Relaxed structures: Sc3C2F

The C and F atoms of Sc3C2F were arranged in different patterns on the sites that they share. All patterns used one cell of 12 atoms with 6 of these sites, and the atoms and the lattice relaxed.

Sc3C2F (P-3m1), P-3m1 order with 33% unlike pairs, relaxed in r2SCAN (VASP):
{"group": "P-3m1", "cell": {"a": 3.337, "c": 8.232}, "sites": [["C", "2d", "1/3", "2/3", 0.6767], ["F", "1a", 0, 0, 0], ["Sc", "1b", 0, 0, 0.5], ["Sc", "2d", "1/3", "2/3", 0.1971]]}

Sc3C2F (P-3m1), P-3m1 order with 33% unlike pairs, relaxed in PBEsol (VASP):
{"group": "P-3m1", "cell": {"a": 3.304, "c": 8.183}, "sites": [["C", "2d", "1/3", "2/3", 0.6756], ["F", "1a", 0, 0, 0], ["Sc", "1b", 0, 0, 0.5], ["Sc", "2d", "1/3", "2/3", 0.1967]]}

Sc3C2F (P-3m1), P3m1 order with 33% unlike pairs, relaxed in r2SCAN (VASP):
{"group": "P-3m1", "cell": {"a": 3.337, "c": 8.232}, "sites": [["C", "2d", "1/3", "2/3", 0.6767], ["F", "1a", 0, 0, 0], ["Sc", "1b", 0, 0, 0.5], ["Sc", "2d", "1/3", "2/3", 0.197]]}

Sc3C2F (P-3m1), P3m1 order with 33% unlike pairs, relaxed in PBEsol (VASP):
{"group": "P-3m1", "cell": {"a": 3.304, "c": 8.182}, "sites": [["C", "2d", "1/3", "2/3", 0.1756], ["F", "1b", 0, 0, 0.5], ["Sc", "1a", 0, 0, 0], ["Sc", "2d", "1/3", "2/3", 0.6967]]}

Sc3C2F (P-3m1), P3m1 order with 17% unlike pairs, unstable to distortion according to a learned potential, relaxed in r2SCAN (VASP):
{"group": "P-3m1", "cell": {"a": 3.277, "c": 17.311}, "sites": [["C", "2c", 0, 0, 0.2446], ["C", "2d", "1/3", "2/3", 0.0798], ["F", "2d", "1/3", "2/3", 0.601], ["Sc", "1a", 0, 0, 0], ["Sc", "1b", 0, 0, 0.5], ["Sc", "2d", "1/3", "2/3", 0.3058], ["Sc", "2d", "1/3", "2/3", 0.84]]}

Sc3C2F (P-3m1), P3m1 order with 17% unlike pairs, unstable to distortion according to a learned potential, relaxed in PBEsol (VASP):
{"group": "P-3m1", "cell": {"a": 3.25, "c": 17.084}, "sites": [["C", "2c", 0, 0, 0.2445], ["C", "2d", "1/3", "2/3", 0.0797], ["F", "2d", "1/3", "2/3", 0.5982], ["Sc", "1a", 0, 0, 0], ["Sc", "1b", 0, 0, 0.5], ["Sc", "2d", "1/3", "2/3", 0.3065], ["Sc", "2d", "1/3", "2/3", 0.8401]]}

Sc3C2F (P-3m1), P-3m1 order with 17% unlike pairs, unstable to distortion according to a learned potential, relaxed in r2SCAN (VASP):
{"group": "P-3m1", "cell": {"a": 3.277, "c": 17.312}, "sites": [["C", "2c", 0, 0, 0.2446], ["C", "2d", "1/3", "2/3", 0.0798], ["F", "2d", "1/3", "2/3", 0.601], ["Sc", "1a", 0, 0, 0], ["Sc", "1b", 0, 0, 0.5], ["Sc", "2d", "1/3", "2/3", 0.3058], ["Sc", "2d", "1/3", "2/3", 0.84]]}

Sc3C2F (P-3m1), P-3m1 order with 17% unlike pairs, unstable to distortion according to a learned potential, relaxed in PBEsol (VASP):
{"group": "P-3m1", "cell": {"a": 3.25, "c": 17.085}, "sites": [["C", "2c", 0, 0, 0.2445], ["C", "2d", "1/3", "2/3", 0.0797], ["F", "2d", "1/3", "2/3", 0.5982], ["Sc", "1a", 0, 0, 0], ["Sc", "1b", 0, 0, 0.5], ["Sc", "2d", "1/3", "2/3", 0.3065], ["Sc", "2d", "1/3", "2/3", 0.8401]]}
